Relaxed surfaces of Mo3S3Br (R-3)

Miller indices refer to the conventional cell with roughly a = 9.6 Å, c = 10.4 Å. A slab's termination, or an adsorbate's site, needn't be the most stable one. Unless it was free, the lattice is the bulk crystal's, which may come from another functional.

A (10-11) slab (4 Br, 12 Mo and 12 S atoms), relaxed in r2SCAN:
28
Lattice="6.55 0 0 -0.4975 6.5311 0 0 0 25.8826" pbc="T T F"
S 3.85 2.084 7.17
Br 0.577 0.774 7.607
Mo 1.815 3.053 7.932
S 2.996 5.132 8.179
S -0.182 4.038 8.822
Mo 2.814 0.908 9.056
Mo 4.006 3.212 9.305
Mo 0.539 1.957 9.994
Mo 1.796 4.279 10.23
S 4.755 1.164 10.471
S 1.558 0.021 11.049
Mo 2.778 2.023 11.507
Br 4.005 4.39 11.699
S 0.697 3.15 12.087
S 3.365 1.234 13.796
Br -0.44 6.525 14.183
Mo 1.285 2.361 14.375
S 2.505 4.363 14.833
S 5.858 3.219 15.411
Mo 2.267 0.104 15.652
Mo 3.523 2.427 15.889
Mo 0.057 1.172 16.577
Mo 1.249 3.476 16.826
S 4.244 0.345 17.061
S 0.569 5.783 17.703
Mo 2.247 1.331 17.951
Br 3.485 3.61 18.275
S 0.213 2.299 18.713

A (11-23) slab (8 Br, 24 Mo and 24 S atoms), relaxed in r2SCAN:
56
Lattice="6.55 0 0 0.4975 15.0765 0 0 0 28.2835" pbc="T T F"
Br 1.869 14.621 7.183
S 4.561 0.578 8.128
Mo 4.076 13.473 8.11
S 2.94 11.385 8.198
S 5.989 12.332 8.989
Mo 2.518 0.435 9.4
Mo 1.802 13.192 9.464
Br 1.162 8.651 10.026
Mo 5.18 14.389 10.232
Mo 3.947 12.007 10.299
S 0.5 0.178 10.701
Mo 3.333 7.492 10.939
S 4.441 9.606 10.906
S 2.217 5.408 11.105
S 3.63 1.243 11.363
S 1.879 12.044 11.608
Mo 2.934 14.183 11.668
S 5.295 6.41 11.785
Mo 2.321 9.632 12.221
Mo 1.117 7.262 12.314
Br 5.146 12.965 12.479
Br 0.586 2.798 12.96
Mo 4.504 8.456 13.065
Mo 3.288 6.115 13.155
S 0.31 9.322 13.543
Mo 2.838 1.61 13.76
S 3.856 3.76 13.824
S 2.103 14.609 14.044
S 3.453 10.35 14.239
S 1.202 6.124 14.459
Mo 2.22 8.273 14.524
S 4.747 0.561 14.74
Mo 1.77 3.768 15.128
Mo 0.554 1.427 15.219
Br 4.471 7.085 15.324
Br 0.409 11.995 15.804
Mo 3.94 2.621 15.97
Mo 2.737 0.251 16.063
S 6.312 3.473 16.499
Mo 2.621 10.776 16.616
S 3.676 12.916 16.676
S 1.428 8.64 16.921
S 2.841 4.475 17.179
Mo 1.725 2.391 17.345
S 0.616 0.277 17.378
S 4.557 9.705 17.583
Mo 1.608 12.953 17.984
Mo 0.375 10.571 18.051
Br 3.896 1.232 18.258
Mo 3.754 11.767 18.819
Mo 2.54 9.448 18.884
S 6.117 12.627 19.295
S 2.616 13.574 20.085
S 0.497 9.305 20.155
Mo 1.479 11.487 20.173
Br 3.686 10.339 21.1

A (2-1-13) slab (8 Br, 24 Mo and 24 S atoms), relaxed in r2SCAN:
56
Lattice="6.55 0 0 -0.4975 15.0765 0 0 0 28.2835" pbc="T T F"
Br 1.403 0.406 7.203
S 4.606 1.78 7.398
Mo 2.556 2.393 8.515
Mo 3.107 15.064 8.628
S 0.533 2.944 9.72
S 3.686 4.188 9.662
Mo 4.718 1.951 9.844
Mo 1.316 0.543 9.895
S 1.944 13.413 9.886
S 5.014 14.628 10.004
Br 0.624 6.401 10.058
S 3.8 7.733 10.217
Mo 2.471 2.621 11.126
Mo 3.463 0.042 11.261
Mo 2.904 5.858 11.419
Mo 1.812 8.346 11.367
S 1.391 0.852 12.298
Br 4.671 2.067 12.503
S 2.96 10.111 12.492
S -0.192 8.887 12.598
Mo 0.588 6.498 12.723
Mo 3.989 7.876 12.671
S 1.627 4.282 12.822
S 4.777 5.506 12.855
Br 0.086 12.316 12.946
S 3.405 13.523 13.145
Mo 1.778 8.502 13.979
Mo 2.763 5.967 14.114
Mo 1.3 14.303 14.169
Mo 2.284 11.768 14.305
S 0.657 6.747 15.138
Br 3.976 7.954 15.337
S 5.836 14.764 15.428
S 2.934 0.912 15.462
Mo 0.074 12.394 15.612
Mo 3.475 13.772 15.561
S 4.254 11.383 15.686
Br 6.439 3.127 15.78
S 1.103 10.159 15.792
S 3.17 4.341 15.986
Mo 2.25 11.924 16.917
Mo 1.158 14.412 16.864
Mo 1.097 5.151 17.022
Mo 2.09 2.573 17.157
S 0.263 12.537 18.066
Br 3.439 13.869 18.225
S 5.599 5.642 18.279
Mo 6.392 3.243 18.44
Mo 3.244 4.651 18.389
S 2.119 6.857 18.398
S 0.874 1.006 18.621
S 4.027 2.249 18.563
Mo 0.956 5.206 19.656
Mo 2.004 2.801 19.769
S -0.046 3.414 20.886
Br 3.157 4.787 21.081

A (01-12) slab (6 Br, 18 Mo and 18 S atoms), relaxed in r2SCAN:
42
Lattice="6.55 0 0 0 9.6085 0 0 0 28.9147" pbc="T T F"
Br 1.269 9.589 7.21
S 4.45 1.263 7.788
Mo 3.473 8.782 8.448
Mo 2.414 1.514 9.045
S 2.343 6.813 9.19
S 5.389 7.978 9.624
Mo 1.208 8.924 9.814
Mo 4.582 0.702 10.181
S 0.4 1.662 10.357
S 3.521 2.885 10.67
Mo 3.362 8.054 10.984
Mo 2.334 0.925 11.602
Br 0.581 4.838 11.709
S 1.279 8.463 12.204
S 4.001 5.997 12.298
Br 4.553 0.041 12.754
Mo 2.789 3.972 12.868
Mo 1.848 6.362 13.463
S 1.535 2.01 13.751
S 4.705 3.209 14.101
Mo 0.45 4.089 14.262
Mo 4.11 5.519 14.653
S 6.405 6.4 14.813
S 3.026 7.599 15.163
Mo 2.712 3.246 15.451
Mo 1.771 5.636 16.047
Br 0.007 9.568 16.16
S 0.559 3.612 16.616
S 3.281 1.145 16.711
Br 3.979 4.77 17.206
Mo 2.226 8.683 17.312
Mo 1.198 1.554 17.931
S 1.039 6.723 18.245
S 4.16 7.946 18.558
Mo 6.528 8.906 18.734
Mo 3.352 0.684 19.101
S 5.721 1.631 19.291
S 2.217 2.795 19.725
Mo 2.146 8.094 19.869
Mo 1.087 0.826 20.467
S 0.11 8.346 21.127
Br 3.291 0.019 21.704
